Relaxed crystal structures

YSiAsO6 (P312), relaxed in r2SCAN:
{"group": "P312", "cell": {"a": 4.763, "c": 4.9}, "sites": [["Y", "1a", 0, 0, 0], ["Si", "1d", "1/3", "2/3", 0.5], ["As", "1f", "2/3", "1/3", 0.5], ["O", "6l", 0.3709, -0.0066, 0.2946]]}

YGeAsO6 (P312), relaxed in r2SCAN:
{"group": "P312", "cell": {"a": 4.885, "c": 4.902}, "sites": [["Y", "1a", 0, 0, 0], ["Ge", "1d", "1/3", "2/3", 0.5], ["As", "1f", "2/3", "1/3", 0.5], ["O", "6l", 0.3744, 0.0082, 0.2889]]}

KY2AgO4 (P-3m1), relaxed in r2SCAN:
{"group": "P-3m1", "cell": {"a": 3.478, "c": 12.405}, "sites": [["Ag", "1a", 0, 0, 0], ["K", "1b", 0, 0, 0.5], ["Y", "2d", "1/3", "2/3", 0.2506], ["O", "2c", 0, 0, 0.1661], ["O", "2d", "1/3", "2/3", 0.6565]]}

YGeAsO6 (P-31c), relaxed in r2SCAN:
{"group": "P-31c", "cell": {"a": 4.886, "c": 9.802}, "sites": [["Y", "2b", 0, 0, 0], ["Ge", "2c", "1/3", "2/3", 0.25], ["As", "2d", "2/3", "1/3", 0.25], ["O", "12i", 0.3745, 0.0083, 0.1444]]}

YGeAsO6 (P21/m), relaxed in r2SCAN:
{"group": "P2_1/m", "cell": {"a": 7.611, "b": 5.687, "c": 5.148, "beta": 88.45}, "sites": [["Ge", "2a", 0, 0, 0], ["Y", "2e", 0.7262, 0.25, 0.5464], ["As", "2e", 0.3719, 0.25, 0.0406], ["O", "2e", 0.0322, 0.25, 0.7699], ["O", "2e", 0.9281, 0.25, 0.2264], ["O", "4f", 0.2389, 0.0189, 0.1343], ["O", "2e", 0.4297, 0.25, 0.7274], ["O", "2e", 0.5405, 0.25, 0.2339]]}
